Relaxed surfaces of La4Zn3O9 (Pnma)

Miller indices refer to the conventional cell with roughly a = 5.6 Å, b = 28.4 Å, c = 5.8 Å. A slab's termination, or an adsorbate's site, needn't be the most stable one. Unless it was free, the lattice is the bulk crystal's, which may come from another functional.

A (122) slab (80 La, 180 O and 60 Zn atoms), relaxed in r2SCAN with the first 112 atoms held:
320
Lattice="12.4015 0 0 -2.6155 28.8269 0 0 0 27.9449" pbc="T T F"
O 7.788 7.822 11.767
La 7.214 19.999 11.846
O 5.975 1.468 11.885
La 4.818 13.565 11.938
O 4.583 15.874 11.928
O 1.034 23.944 11.915
La 3.562 27.983 11.912
O 10.386 3.538 11.961
O 4.279 4.017 11.957
O 9.186 17.94 12.025
O 1.968 9.496 12.105
O 5.256 25.947 12.098
O 6.807 11.521 12.17
O 2.891 18.388 12.194
O -0.819 26.416 12.155
Zn 2.709 7.731 12.279
O 0.48 11.98 12.278
La -0.074 1.93 12.433
La -1.331 16.348 12.407
La 8.69 9.908 12.528
Zn 0.998 22.107 12.484
Zn 6.125 3.633 12.642
La 7.214 24.307 12.614
Zn 4.794 18.044 12.654
La -0.044 5.408 12.841
Zn 2.377 11.671 12.801
Zn 1.045 26.082 12.813
La -1.519 19.806 12.926
Zn 6.172 7.607 12.971
La 8.502 13.367 13.047
La 7.245 27.785 13.021
O 6.69 17.735 13.177
Zn 4.462 21.984 13.176
O 7.989 3.299 13.3
O 4.279 11.326 13.26
O 0.363 18.194 13.285
O 5.202 20.219 13.349
O 1.914 3.768 13.357
O 10.386 11.775 13.429
La 3.609 1.732 13.543
O 6.137 5.771 13.539
O 2.588 13.841 13.527
La 2.352 16.15 13.517
O 2.891 25.698 13.497
O 9.186 26.177 13.494
La -0.044 9.716 13.609
O 1.196 28.247 13.57
O -0.618 21.893 13.688
La -1.519 24.114 13.694
O 10.096 1.122 13.829
O 8.542 20.137 13.806
O 2.529 21.877 13.777
Zn 9.885 3.409 13.897
O 8.704 15.527 13.872
Zn 8.553 17.82 13.909
O 5.202 23.581 13.949
O 9.477 5.69 13.996
Zn 6.125 11.451 14.036
Zn 4.794 25.862 14.048
O 6.137 9.134 14.139
O 5.975 13.743 14.073
O 4.583 28.149 14.116
O -0.252 7.394 14.167
La 3.797 5.157 14.251
O 2.895 7.378 14.257
La 2.321 19.555 14.336
O 1.082 1.024 14.375
O 11.788 3.573 14.448
La -0.074 13.121 14.428
O -0.31 15.43 14.418
O 8.542 23.5 14.406
La -1.331 27.539 14.402
O 5.493 3.094 14.451
O 4.293 17.496 14.515
O 9.477 9.052 14.596
O 0.363 25.503 14.588
O 6.69 25.972 14.645
O 1.914 11.077 14.66
O 10.399 17.944 14.685
Zn 10.217 7.287 14.769
O 7.989 11.536 14.768
La 7.434 1.486 14.923
La 6.177 15.904 14.897
La 3.797 9.465 15.019
Zn 8.507 21.664 14.974
Zn 1.232 3.189 15.132
Zn -0.099 17.6 15.144
La 2.321 23.863 15.104
La 7.465 4.964 15.331
Zn 9.885 11.227 15.291
Zn 8.553 25.638 15.303
La 5.989 19.362 15.417
Zn 1.279 7.163 15.461
La 3.609 12.923 15.538
La 2.352 27.341 15.512
O 1.797 17.291 15.667
Zn -0.431 21.54 15.666
O 3.096 2.855 15.79
O 9.423 3.324 15.847
O -0.614 10.882 15.751
O 7.872 17.75 15.775
O 0.309 19.775 15.84
O 5.493 11.331 15.92
La 11.117 1.288 16.033
O 1.244 5.327 16.03
O 10.096 13.397 16.017
La 9.86 15.706 16.007
O -2.002 25.254 15.988
O 4.293 25.733 15.984
La 7.465 9.272 16.099
O 8.704 27.803 16.06
O 6.891 21.449 16.178
O 10.675 12.161 7.915
Zn -0.052 12.91 7.934
Zn -1.366 27.266 7.987
O 9.364 26.537 8.061
La 5.823 14.099 8.293
O 10.672 19.036 8.295
O 11.927 4.728 8.364
O 7.835 12.872 8.413
La 4.562 28.522 8.401
O 5.59 4.09 8.454
La 9.867 6.11 8.462
La 9.046 10.735 8.451
O 4.26 18.594 8.479
La 8.672 20.595 8.459
O 6.52 27.318 8.474
O 3.466 6.71 8.56
O 2.091 21.088 8.555
Zn 1.732 22.864 8.562
La 7.834 24.939 8.572
Zn 3.468 8.444 8.683
O 1.454 12.154 8.682
O 0.185 26.585 8.705
O 1.071 0.202 8.8
O -0.252 14.655 8.764
O 8.784 22.875 8.757
La 0.931 2.532 8.874
Zn 7.389 3.842 8.857
O 9.646 8.47 8.933
La -0.347 17.045 8.86
O -0.242 22.745 8.91
Zn 6.03 18.881 8.968
O 7.339 1.794 9.082
Zn 3.359 12.402 9.14
O 3.535 14.447 9.13
O 6.004 16.068 9.09
O 2.183 24.542 9.144
Zn 2.095 26.601 9.127
O 7.503 6.424 9.23
O 3.422 10.117 9.201
O 6.438 20.87 9.187
O 4.797 0.064 9.349
O 2.763 3.794 9.345
O 0.442 8.203 9.307
O 9.183 4.169 9.368
La 1.275 5.998 9.354
O 1.563 18.175 9.431
La -0.139 20.495 9.375
La 9.769 14.035 9.467
O 7.879 18.627 9.525
La 8.433 28.366 9.512
O 3.983 26.761 9.674
O 11.217 1.832 9.808
Zn 7.732 8.208 9.791
O 7.104 10.005 9.773
O 5.307 12.378 9.757
O 9.885 16.265 9.83
La 3.716 16.765 9.784
O 5.913 24.382 9.782
La 4.878 2.341 9.897
La 5.221 5.778 9.943
Zn 11.009 3.821 10.055
La 1.119 10.241 10.113
Zn 9.722 18.282 10.078
La 3.414 20.136 10.092
Zn 5.947 22.483 10.087
La -0.251 24.618 10.11
Zn 11.112 8.211 10.307
Zn 7.253 12.184 10.299
Zn 5.892 26.413 10.251
O 9.327 11.762 10.622
O 9.812 20.708 10.649
La -0.024 28.265 10.626
O 10.744 6.315 10.71
La 1.11 13.88 10.688
Zn 9.25 22.581 10.681
O 7.972 26.158 10.752
O 0.481 3.86 10.888
O 6.905 4.121 10.899
O -0.825 18.288 10.858
O 5.477 18.496 10.873
O 2.915 12.256 11.033
La 7.244 16.605 11.028
La 8.524 2.124 11.147
La 4.963 10.165 11.118
O 7.457 14.184 11.051
O 4.237 22.233 11.145
La 3.461 24.502 11.125
O 1.713 26.644 11.084
O 6.024 28.607 11.066
O 2.454 1.603 11.358
Zn 2.443 3.868 11.376
O 1.068 15.978 11.448
Zn 1.104 18.342 11.41
O 0.946 20.511 11.428
O 11.169 9.688 11.54
O 7.412 22.335 11.525
O 10.067 24.123 11.459
O 1.828 6.175 11.607
O 4.65 7.856 11.558
Zn 11.016 11.923 11.609
O 10.957 14.026 11.604
Zn 9.707 26.299 11.628
O 9.421 28.468 11.745
La 8.613 5.573 11.788
O 5.258 0.803 16.2
La 6.066 23.698 16.157
Zn 4.972 2.972 16.317
O 3.722 15.245 16.341
Zn 3.663 17.347 16.336
O 0.449 23.096 16.338
O 7.266 6.936 16.42
O 3.51 19.582 16.405
O 10.028 21.415 16.387
O 4.612 5.148 16.486
O 1.332 8.76 16.517
Zn 1.173 10.929 16.535
O 1.209 13.293 16.497
Zn -0.165 25.403 16.569
O -0.177 27.668 16.587
La 11.218 4.769 16.82
O 10.442 7.038 16.8
La 9.716 19.106 16.827
La 6.155 27.147 16.798
O 8.655 0.664 16.878
O 0.564 2.627 16.861
La 7.435 12.666 16.917
O 7.222 15.087 16.894
O -0.638 17.014 16.912
O 7.774 25.15 17.046
O 9.202 10.774 17.072
O 3.102 10.982 17.087
O 1.797 25.411 17.057
O 6.707 3.113 17.193
O 3.934 22.956 17.235
La 2.301 1.006 17.318
Zn 5.429 6.689 17.264
O 4.867 8.563 17.296
La 1.168 15.391 17.257
O 5.352 17.508 17.322
Zn 7.426 17.087 17.646
Zn 3.567 21.06 17.638
Zn 8.787 2.858 17.694
La 2.528 4.653 17.835
La 1.158 19.03 17.832
Zn 8.732 6.788 17.858
La 11.265 9.135 17.853
Zn 4.957 10.988 17.867
Zn 3.669 25.45 17.89
La 9.458 23.493 18.002
La 9.801 26.929 18.048
O 4.794 13.006 18.115
O 3.462 27.438 18.137
O 8.765 4.888 18.162
La 10.963 12.506 18.161
O 9.371 16.893 18.188
O 7.575 19.266 18.172
Zn 6.947 21.063 18.154
O 10.696 2.51 18.271
La 6.246 0.905 18.433
O 6.8 10.644 18.42
O 0.714 11.096 18.514
La 4.91 15.236 18.478
O 0.096 0.38 18.596
La 2.417 8.775 18.57
O 1.836 21.068 18.638
La 1.003 23.273 18.59
O 5.496 25.102 18.577
O -0.486 25.477 18.6
O -1.144 19.154 18.744
O 7.176 22.847 18.715
Zn 0.182 2.67 18.818
O 0.094 4.729 18.801
O 8.241 8.401 18.757
O -1.258 14.824 18.815
Zn -1.082 16.869 18.805
O 8.675 13.203 18.855
O 7.34 27.477 18.863
O 2.52 6.526 19.035
Zn 8.649 10.39 18.977
O 5.033 20.801 19.012
O 3.822 0.242 19.145
La 2.624 12.225 19.085
Zn 7.29 25.429 19.088
La 1.347 26.739 19.071
O 2.093 2.686 19.24
O 5.895 6.395 19.187
O 2.53 14.616 19.18
O 0.824 17.117 19.263
Zn -1.19 20.827 19.262
La 6.845 4.332 19.373
Zn 0.545 6.407 19.383
O 0.186 8.183 19.39
O -1.189 22.56 19.385
La 10.117 0.749 19.544
O 8.159 1.953 19.471
La 6.007 8.675 19.486
O 10.419 10.676 19.466
O 6.844 16.399 19.532
La 5.633 18.535 19.494
La 4.812 23.161 19.483
O 9.089 25.181 19.491
O 4.007 10.235 19.649
O 2.752 24.543 19.581
La 8.855 15.172 19.652
O 5.315 2.733 19.884
Zn 3.643 2.005 19.958
Zn 2.329 16.361 20.011
O 4.004 17.11 20.03

A (201) slab (80 La, 180 O and 60 Zn atoms), relaxed in r2SCAN with the first 118 atoms held:
320
Lattice="12.6525 0 0 0 28.3794 0 0 0 28.2995" pbc="T T F"
La 7.052 4.907 11.714
La 7.052 9.283 11.714
O 0.26 0.86 11.887
O 0.26 13.329 11.887
Zn 0.413 7.095 12.012
O 11.052 7.095 12.145
O 6.611 19.577 12.056
O 6.611 22.992 12.056
O 2.515 2.911 12.238
O 2.515 11.278 12.238
O 2.362 17.572 12.247
O 8.847 17.572 12.17
O 2.362 24.997 12.247
O 8.847 24.997 12.17
O 8.745 2.911 12.284
O 8.745 11.278 12.284
O 4.743 0.86 12.779
O 4.743 13.329 12.779
La 4.406 19.097 12.784
Zn 10.305 21.285 12.844
La 4.406 23.472 12.784
La 10.746 1.411 12.85
Zn 4.373 3.124 12.92
O 3.865 5.387 12.917
O 3.865 8.803 12.917
Zn 4.373 11.066 12.92
La 10.746 12.779 12.85
Zn 10.677 17.314 12.901
O 11.186 19.577 12.903
O 11.186 22.992 12.903
Zn 10.677 25.255 12.901
La 10.645 4.907 13.036
Zn 4.746 7.095 12.976
La 10.645 9.283 13.036
O 10.308 15.05 13.041
La 4.305 15.601 12.97
La 4.305 26.968 12.97
O 10.308 27.519 13.041
O 6.306 17.101 13.536
O 6.306 25.468 13.536
O 0.036 3.383 13.573
O 0.036 10.807 13.573
O 12.536 17.101 13.583
O 12.536 25.468 13.583
O 6.204 3.383 13.65
O 6.204 10.807 13.65
O 3.998 21.285 13.675
O 8.439 5.387 13.764
O 8.439 8.803 13.764
Zn 1.985 21.285 13.808
O 2.138 15.05 13.933
O 2.138 27.519 13.933
O 0.973 7.095 13.96
La 8.207 15.601 14.142
Zn 1.798 17.314 14.135
La 7.999 19.097 14.106
La 7.999 23.472 14.106
Zn 1.798 25.255 14.135
La 8.207 26.968 14.142
La 1.716 1.411 14.158
Zn 8.125 3.124 14.164
La 1.924 4.907 14.194
La 1.924 9.283 14.194
Zn 8.125 11.066 14.164
La 1.716 12.779 14.158
O 8.95 21.285 14.339
O 7.786 0.86 14.366
O 7.786 13.329 14.366
Zn 7.939 7.095 14.492
O 1.484 19.577 14.535
O 1.484 22.992 14.535
O 5.925 7.095 14.625
O 3.72 17.572 14.649
O 3.72 24.997 14.649
O 10.04 2.911 14.717
O 10.04 11.278 14.717
O 9.887 17.572 14.726
O 9.887 24.997 14.726
O 3.617 2.911 14.764
O 3.617 11.278 14.764
O 12.268 0.86 15.258
La 5.618 1.411 15.33
La 5.618 12.779 15.33
O 12.268 13.329 15.258
La 11.931 19.097 15.264
Zn 5.177 21.285 15.323
La 11.931 23.472 15.264
Zn 11.898 3.124 15.399
O 11.39 5.387 15.396
O 11.39 8.803 15.396
Zn 11.898 11.066 15.399
La 11.83 15.601 15.449
Zn 5.55 17.314 15.38
O 6.058 19.577 15.382
O 6.058 22.992 15.382
Zn 5.55 25.255 15.38
La 11.83 26.968 15.449
La 5.517 4.907 15.515
Zn 12.271 7.095 15.456
La 5.517 9.283 15.515
O 5.181 15.05 15.521
O 5.181 27.519 15.521
O 1.178 17.101 16.015
O 1.178 25.468 16.015
O 1.076 3.383 16.13
O 7.562 3.383 16.053
O 1.076 10.807 16.13
O 7.562 10.807 16.053
O 7.408 17.101 16.062
O 7.408 25.468 16.062
O 3.312 5.387 16.244
O 3.312 8.803 16.244
O 11.523 21.285 16.154
Zn 9.51 21.285 16.287
O 9.663 15.05 16.412
O 9.663 27.519 16.412
La 2.872 19.097 16.585
La 2.872 23.472 16.585
Zn 2.162 2.958 8.09
Zn 2.162 11.232 8.09
O 1.864 1.006 8.151
Zn 2.128 7.095 8.246
O 1.864 13.184 8.151
O 1.593 5.32 8.287
O 1.593 8.87 8.287
La 8.57 4.752 8.405
La 8.57 9.437 8.405
La 2 15.52 8.373
La 2 27.049 8.373
O 10.505 3.488 8.531
O 10.505 10.702 8.531
O 4.015 16.938 8.504
O 4.015 25.631 8.504
O 1.722 21.285 8.61
O 3.886 3.316 8.748
O 3.886 10.874 8.748
O 10.117 17.176 8.833
O 10.117 25.393 8.833
O 10.99 7.095 8.881
O 6.424 5.388 9.029
O 6.424 8.802 9.029
Zn 12.622 21.285 9.102
Zn 5.74 3.449 9.169
Zn 5.74 10.74 9.169
Zn 11.974 17.232 9.179
Zn 11.974 25.338 9.179
O 12.483 15.064 9.322
La 5.565 19.177 9.286
La 5.565 23.392 9.286
O 12.483 27.505 9.322
La 12.148 1.354 9.398
La 12.166 5.013 9.379
La 12.166 9.177 9.379
La 12.148 12.835 9.398
La 5.73 15.684 9.442
O 6.483 21.285 9.377
La 5.73 26.885 9.442
Zn 5.646 7.095 9.504
O 7.655 3.006 9.564
O 3.655 7.095 9.625
O 7.655 11.184 9.564
O 1.203 17.381 9.64
O 7.251 17.702 9.592
O 7.251 24.868 9.592
O 1.203 25.188 9.64
O 1.108 3.079 9.746
O 1.108 11.111 9.746
O 5.467 0.711 9.773
O 5.467 13.478 9.773
O 11.724 19.706 9.763
O 11.724 22.863 9.763
Zn 2.695 21.285 10.184
Zn 3.082 17.632 10.271
La 9.626 19.039 10.266
La 9.626 23.53 10.266
Zn 3.082 24.938 10.271
La 3.372 1.449 10.428
Zn 9.549 2.815 10.363
Zn 9.549 11.375 10.363
La 3.372 12.741 10.428
O 10.026 0.86 10.47
La 3.113 4.942 10.5
O 9.114 5.351 10.536
Zn 9.895 7.095 10.531
O 9.114 8.838 10.536
La 3.113 9.248 10.5
O 10.026 13.329 10.47
O 2.855 15.021 10.514
La 9.591 15.619 10.523
O 3.702 19.595 10.526
O 3.702 22.974 10.526
La 9.591 26.95 10.523
O 2.855 27.548 10.514
O 5.192 3.391 11.087
O 5.192 10.799 11.087
O 11.451 17.142 11.129
O 4.961 17.152 11.126
O 4.961 25.417 11.126
O 11.451 25.427 11.129
O 11.333 3.366 11.175
O 11.333 10.824 11.175
O 9.139 21.285 11.151
Zn 7.178 21.285 11.304
O 0.928 5.382 11.381
O 0.928 8.808 11.381
O 7.309 15.13 11.395
O 7.309 27.439 11.395
O 6.134 7.095 11.52
La 6.852 1.381 11.619
La 6.852 12.809 11.619
Zn 6.955 17.403 11.627
La 0.466 19.138 11.614
La 0.466 23.432 11.614
Zn 6.955 25.166 11.627
Zn 0.614 3.164 11.708
Zn 0.614 11.026 11.708
La 0.704 15.65 11.708
La 0.704 26.919 11.708
O 1.451 21.285 11.864
O 8.472 7.095 16.436
La 9.219 1.46 16.592
La 9.219 12.73 16.592
Zn 9.309 17.354 16.591
Zn 9.309 25.215 16.591
Zn 2.968 3.213 16.673
La 9.457 4.948 16.685
La 9.457 9.242 16.685
Zn 2.968 10.977 16.673
La 3.071 15.571 16.681
La 3.071 26.999 16.681
O 3.789 21.285 16.779
O 2.614 0.94 16.904
O 2.614 13.25 16.904
O 8.996 19.572 16.918
O 8.996 22.997 16.918
Zn 2.746 7.095 16.996
O 0.784 7.095 17.149
O 11.243 17.556 17.124
O 11.243 25.014 17.124
O 4.962 2.962 17.173
O 11.124 2.952 17.171
O 4.962 11.228 17.173
O 11.124 11.237 17.171
O 4.732 17.58 17.212
O 4.732 24.989 17.212
O 7.068 0.831 17.786
La 0.333 1.429 17.777
O 6.221 5.405 17.774
O 6.221 8.785 17.774
La 0.333 12.761 17.777
O 7.068 13.358 17.786
O 12.55 15.05 17.83
La 6.81 19.132 17.8
O 0.809 19.541 17.763
Zn 0.028 21.285 17.769
O 0.809 23.028 17.763
La 6.81 23.438 17.8
O 12.55 27.519 17.83
La 6.551 15.638 17.871
Zn 0.374 17.005 17.936
Zn 0.374 25.565 17.936
La 6.551 26.931 17.871
Zn 6.841 3.442 18.028
La 0.297 4.849 18.034
La 0.297 9.341 18.034
Zn 6.841 10.748 18.028
Zn 7.228 7.095 18.115
O 10.852 5.516 18.537
O 10.852 8.674 18.537
O 4.456 14.901 18.526
O 4.456 27.668 18.526
O 8.815 17.268 18.554
O 8.815 25.301 18.554
O 8.72 3.192 18.66
O 2.672 3.512 18.707
O 2.672 10.678 18.707
O 8.72 10.998 18.66
O 2.268 17.196 18.735
O 6.269 21.285 18.675
O 2.268 25.373 18.735
Zn 4.277 21.285 18.795
La 4.193 1.495 18.857
O 3.44 7.095 18.923
La 4.193 12.695 18.857
La 10.428 15.544 18.901
La 10.409 19.202 18.92
La 10.409 23.367 18.92
La 10.428 27.025 18.901
O 10.092 0.875 18.977
La 4.358 4.988 19.013
La 4.358 9.202 19.013
O 10.092 13.315 18.977
Zn 10.602 3.042 19.12
Zn 10.602 11.148 19.12
Zn 4.183 17.639 19.13
Zn 4.183 24.93 19.13
Zn 9.954 7.095 19.197
O 3.5 19.578 19.271
O 3.5 22.992 19.271
O 11.586 21.285 19.418
O 12.459 2.987 19.466
O 12.459 11.203 19.466
O 6.038 17.505 19.551
O 6.038 25.064 19.551
O 8.201 7.095 19.689
O 5.908 2.748 19.795
O 5.908 11.442 19.795
O 12.071 17.677 19.769
O 12.071 24.892 19.769
La 7.923 1.33 19.926
La 7.923 12.86 19.926
La 1.354 18.942 19.894
La 1.354 23.627 19.894
O 8.33 19.509 20.012
O 8.33 23.06 20.012
O 8.059 15.196 20.148
Zn 7.795 21.285 20.053
O 8.059 27.373 20.148
Zn 7.761 17.148 20.209
Zn 7.761 25.421 20.209

A (131) slab (48 La, 108 O and 36 Zn atoms), relaxed in r2SCAN with the first 72 atoms held:
192
Lattice="7.9232 0 0 3.5647 30.765 0 0 0 26.9072" pbc="T T F"
O 6.691 19.495 11.334
O 4.324 30.271 11.352
O 6.519 15.349 11.472
O 1.764 10.779 11.555
O 9.195 26.101 11.7
O 4.44 21.531 11.782
O 2.689 6.102 11.894
Zn 4.668 6.324 11.915
Zn 8.621 6.327 11.908
O 6.635 6.609 11.903
O 4.268 17.384 11.921
Zn 6.432 21.699 11.933
Zn 10.385 21.702 11.926
O 2.419 1.976 11.984
O 8.418 21.893 12.137
La 6.567 12.818 12.349
O 6.675 10.424 12.403
O 8.804 17.17 12.433
O 6.259 23.971 12.366
O 6.955 1.761 12.496
La 2.741 12.768 12.47
La 8.218 28.148 12.474
O 4.184 8.472 12.645
La 4.392 28.098 12.595
O 2.945 23.729 12.944
La 8.448 19.388 13.017
La 6.626 3.99 13.055
Zn 8.546 10.132 13.1
O 8.677 14.175 13.057
La 4.598 19.347 13.116
O 10.205 29.554 13.064
La 2.775 3.948 13.154
O 8.794 8.23 13.223
O 4.527 14.613 13.23
O 6.432 29.985 13.255
Zn 10.013 25.389 13.401
Zn 5.039 9.962 13.506
O 0.698 5.366 13.652
O 2.602 20.738 13.677
O 6.259 27.121 13.685
La 0.789 0.638 13.753
O 4.847 5.797 13.843
La 2.532 16.004 13.791
Zn 6.506 25.219 13.807
La 4.862 0.596 13.852
La 6.605 15.963 13.891
O 6.376 21.176 13.85
O 4.184 11.622 13.963
La 2.738 7.253 14.312
O 10.868 26.879 14.263
O 4.532 2.825 14.411
La 6.834 7.203 14.433
La 4.389 22.583 14.437
O 8.794 11.38 14.541
O 6.249 18.181 14.474
O 8.377 24.927 14.505
La 8.486 22.533 14.558
O 6.635 13.458 14.77
O 1.145 2.61 14.924
Zn 4.668 13.649 14.982
Zn 8.621 13.652 14.974
O 2.862 17.967 14.987
O 8.418 28.742 15.004
Zn 6.432 29.024 14.999
Zn 10.385 29.027 14.992
O 4.44 29.249 15.013
O 2.689 13.82 15.125
O 5.858 9.25 15.208
O 8.534 20.002 15.435
O 5.366 24.572 15.352
O 2.806 5.08 15.556
O 8.362 15.856 15.573
O 8.084 13.752 7.536
O 4.292 22.787 7.8
O 2.612 7.701 8.22
O 6.542 7.665 8.23
O 5.747 28.235 8.227
Zn 4.572 8.012 8.296
Zn 8.534 8.101 8.281
Zn 2.803 23.679 8.402
Zn 5.845 23.533 8.457
La 1.972 14.281 8.563
O 2.55 12.143 8.923
O 6.478 3.377 8.96
La 6.483 14.111 8.964
La 4.02 29.608 9.029
O 2.749 3.327 9.117
O 8.397 18.585 9.07
O 9.726 25.042 9.055
La 7.679 29.345 9.051
O 4.742 15.76 9.248
O 4.427 18.737 9.154
O 2.529 0.255 9.299
O 6.926 0.623 9.427
O 8.289 15.819 9.423
La 2.608 5.52 9.526
O 8.356 9.642 9.474
La 4.313 20.84 9.517
O 6.341 24.993 9.506
Zn 5.781 26.855 9.549
O 9.879 28.447 9.545
La 6.637 5.476 9.591
O 4.528 9.628 9.633
Zn 4.093 11.44 9.686
La 8.395 20.602 9.707
O 6.522 22.18 9.715
Zn 8.857 11.434 9.77
La 4.729 2.268 9.913
O 4.589 6.777 9.938
O 10.194 22.404 9.887
La 0.761 2.286 10.041
O 8.645 6.988 10.01
La 6.397 17.475 9.997
Zn 10.203 26.662 10
La 2.544 17.534 10.151
O 7.96 13.001 10.43
La 6.52 8.77 10.629
La 2.56 8.702 10.737
La 8.25 24.153 10.734
O 4.798 12.77 10.831
O 4.145 26.511 10.751
O 6.694 28.115 10.79
O 8.376 4.339 10.983
O 10.195 19.723 11.007
O 2.562 14.972 11.093
La 4.391 24.244 11.131
Zn 4.506 15.305 11.238
O 8.268 30.656 11.195
Zn 6.686 0.009 11.339
Zn 8.514 15.254 11.326
Zn 2.708 0.073 11.371
O 4.899 4.119 11.363
O 6.589 0.467 15.544
Zn 0.856 4.513 15.537
Zn 4.801 4.577 15.568
Zn 6.538 20.097 15.581
O 6.784 4.695 15.713
Zn 2.623 20.046 15.669
La 2.738 11.107 15.776
O 4.567 20.379 15.815
O 3.112 0.247 15.924
O 4.857 15.628 15.9
O 8.358 7.236 16.117
O 10.255 22.581 16.076
O 2.984 8.84 16.157
La 6.802 11.198 16.173
La 4.569 26.649 16.171
La 8.533 26.581 16.278
O 7.093 22.35 16.477
La 4.585 17.817 16.756
La 2.803 2.3 16.867
Zn 4.849 8.689 16.908
La 8.656 17.876 16.911
O 6.407 28.363 16.897
La 6.759 2.318 16.994
O 4.858 12.947 17.02
O 10.464 28.574 16.97
Zn 6.195 23.917 17.137
O 8.53 13.171 17.192
La 6.658 14.749 17.2
Zn 3.036 23.911 17.221
O 10.524 25.723 17.274
La 8.415 29.874 17.316
O 5.174 6.904 17.362
Zn 1.349 8.496 17.358
O 8.712 10.358 17.401
La 2.816 14.511 17.39
O 6.697 25.709 17.433
La 4.521 29.831 17.382
O 4.562 3.963 17.481
O 6.763 19.532 17.484
O 1.036 4.331 17.608
O 2.387 19.591 17.659
O 0.816 1.259 17.79
O 2.702 16.614 17.753
O 6.655 16.766 17.837
O 5.01 1.209 17.947
La 3.109 5.743 17.878
La 7.374 6.006 17.857
O 5.326 10.309 17.852
La 8.569 21.24 17.944
O 4.58 23.208 17.984
La 5.157 21.07 18.344
Zn 4.326 11.672 18.506
Zn 9.207 11.818 18.45
Zn 6.518 27.25 18.626
Zn 10.481 27.339 18.611
O 1.382 7.116 18.681
O 4.517 27.65 18.687
O 8.511 27.686 18.677
O 2.837 12.564 19.108
O 6.968 21.599 19.372
